Relaxed crystal structures

Hg3GaAsSCl4 (P63mc), relaxed in r2SCAN+rVV10:
{"group": "P6_3mc", "cell": {"a": 7.216, "c": 11.919}, "sites": [["Hg", "6c", 0.4983, 0.5017, 0], ["Ga", "2a", 0, 0, 0.1968], ["As", "2b", "1/3", "2/3", 0.8848], ["S", "2b", "1/3", "2/3", 0.6009], ["Cl", "2a", 0, 0, 0.0112], ["Cl", "6c", 0.1671, 0.8329, 0.2489]]}

Hg3AsSe4Br (P63mc), relaxed in r2SCAN+rVV10:
{"group": "P6_3mc", "cell": {"a": 7.768, "c": 9.443}, "sites": [["Hg", "6c", 0.4971, 0.5029, 0], ["As", "2a", 0, 0, 0.0202], ["Se", "2b", "1/3", "2/3", 0.1419], ["Se", "6c", 0.8505, 0.1495, 0.8779], ["Br", "2b", "2/3", "1/3", 0.2182]]}

Hg2AsCl2 (C2/m), relaxed in r2SCAN+rVV10:
{"group": "C2/m", "cell": {"a": 8.848, "b": 8.206, "c": 7.829, "beta": 117.06}, "sites": [["Hg", "4e", 0.25, 0.25, 0], ["Hg", "4i", 0.2076, 0, 0.4429], ["As", "4i", 0.1507, 0, 0.1004], ["Cl", "4i", 0.3912, 0, 0.7854], ["Cl", "4h", 0, 0.2253, 0.5]]}

Hg4AsI (P4/nbm), relaxed in r2SCAN+rVV10:
{"group": "P4/nbm", "origin": 2, "cell": {"a": 9.285, "c": 4.204}, "sites": [["Hg", "8m", 0.5826, 0.4174, 0.3225], ["As", "2c", 0.75, 0.25, 0], ["I", "2b", 0.25, 0.25, 0.5]]}

AuHg3As2Cl (R-3m), relaxed in r2SCAN+rVV10:
{"group": "R-3m", "cell": {"a": 7.267, "c": 11.801}, "sites": [["Au", "3a", 0, 0, 0], ["Hg", "9e", 0.5, 0, 0], ["As", "6c", 0, 0, 0.2088], ["Cl", "3b", 0, 0, 0.5]]}

Hg4AsSeBr (R3m), relaxed in r2SCAN+rVV10:
{"group": "R3m", "cell": {"a": 6.983, "c": 15.214}, "sites": [["Hg", "3a", 0, 0, 0], ["Hg", "9b", 0.4984, 0.5016, -0.0031], ["As", "3a", 0, 0, 0.2303], ["Se", "3a", 0, 0, 0.7661], ["Br", "3a", 0, 0, 0.5016]]}

Hg4AsSeI (R3m), relaxed in r2SCAN+rVV10:
{"group": "R3m", "cell": {"a": 7.036, "c": 16.263}, "sites": [["Hg", "3a", 0, 0, 0], ["Hg", "9b", 0.4982, 0.5018, -0.0027], ["As", "3a", 0, 0, 0.2376], ["Se", "3a", 0, 0, 0.759], ["I", "3a", 0, 0, 0.501]]}

Hg3AsSeBr (P3), relaxed in r2SCAN+rVV10:
{"group": "P3", "cell": {"a": 6.882, "c": 4.306}, "sites": [["Hg", "3d", 0.4143, 0.4222, 0], ["As", "1b", "1/3", "2/3", 0.6528], ["Se", "1c", "2/3", "1/3", 0.3416], ["Br", "1a", 0, 0, 0.1993]]}

Hg3AsTeBr (P3), relaxed in r2SCAN+rVV10:
{"group": "P3", "cell": {"a": 7.036, "c": 4.467}, "sites": [["Hg", "3d", 0.4068, 0.424, 0], ["As", "1b", "1/3", "2/3", 0.6599], ["Te", "1c", "2/3", "1/3", 0.3585], ["Br", "1a", 0, 0, 0.1338]]}

Hg3AsSeI (P3), relaxed in r2SCAN+rVV10:
{"group": "P3", "cell": {"a": 7.016, "c": 4.309}, "sites": [["Hg", "3d", 0.4241, 0.433, 0], ["As", "1b", "1/3", "2/3", 0.6572], ["Se", "1c", "2/3", "1/3", 0.3301], ["I", "1a", 0, 0, 0.2636]]}
